Relaxed structures: Cu3SbSe4

In Cu3SbSe4, one Sb atom in 4 was replaced by As or Sn. All runs used one cell of 32 atoms, in which the atoms and the lattice relaxed.

As substituting for Sb in Cu3SbSe4 (P-43m), 1 in 4, relaxed in r2SCAN:
{"group": "I-43m", "cell": {"a": 11.264}, "sites": [["As", "2a", 0, 0, 0], ["Cu", "24g", 0.0003, 0.2475, 0.7525], ["Sb", "6b", 0, 0, 0.5], ["Se", "8c", 0.1275, 0.1275, 0.8725], ["Se", "24g", 0.1331, 0.3654, 0.6346]]}

As substituting for Sb in Cu3SbSe4 (P-43m), 1 in 4, relaxed in PBEsol:
{"group": "I-43m", "cell": {"a": 11.182}, "sites": [["As", "2a", 0, 0, 0], ["Cu", "24g", 0.0004, 0.2477, 0.7523], ["Sb", "6b", 0, 0, 0.5], ["Se", "8c", 0.1286, 0.1286, 0.8714], ["Se", "24g", 0.1347, 0.3639, 0.6361]]}

As substituting for Sb in Cu3SbSe4 (P-43m), 1 in 4, relaxed in HSE06:
{"group": "I-43m", "cell": {"a": 11.301}, "sites": [["As", "2a", 0, 0, 0], ["Cu", "24g", 0.0001, 0.2474, 0.7526], ["Sb", "6b", 0, 0, 0.5], ["Se", "8c", 0.1236, 0.1236, 0.8764], ["Se", "24g", 0.1299, 0.3686, 0.6314]]}

Sn substituting for Sb in Cu3SbSe4 (P-43m), 1 in 4, relaxed in r2SCAN:
{"group": "I-43m", "cell": {"a": 11.301}, "sites": [["Cu", "24g", 0.0006, 0.2494, 0.2494], ["Sb", "6b", 0, 0, 0.5], ["Se", "8c", 0.1322, 0.1322, 0.8678], ["Se", "24g", 0.1327, 0.3663, 0.6337], ["Sn", "2a", 0, 0, 0]]}

Sn substituting for Sb in Cu3SbSe4 (P-43m), 1 in 4, relaxed in PBEsol:
{"group": "I-43m", "cell": {"a": 11.218}, "sites": [["Cu", "24g", 0.0004, 0.2495, 0.2495], ["Sb", "6b", 0, 0, 0.5], ["Se", "8c", 0.1335, 0.1335, 0.8665], ["Se", "24g", 0.1343, 0.365, 0.635], ["Sn", "2a", 0, 0, 0]]}

Sn substituting for Sb in Cu3SbSe4 (P-43m), 1 in 4, relaxed in HSE06:
{"group": "I-43m", "cell": {"a": 11.342}, "sites": [["Cu", "24g", 0.0003, 0.249, 0.249], ["Sb", "6b", 0, 0, 0.5], ["Se", "8c", 0.1306, 0.1306, 0.8694], ["Se", "24g", 0.1293, 0.3695, 0.6305], ["Sn", "2a", 0, 0, 0]]}
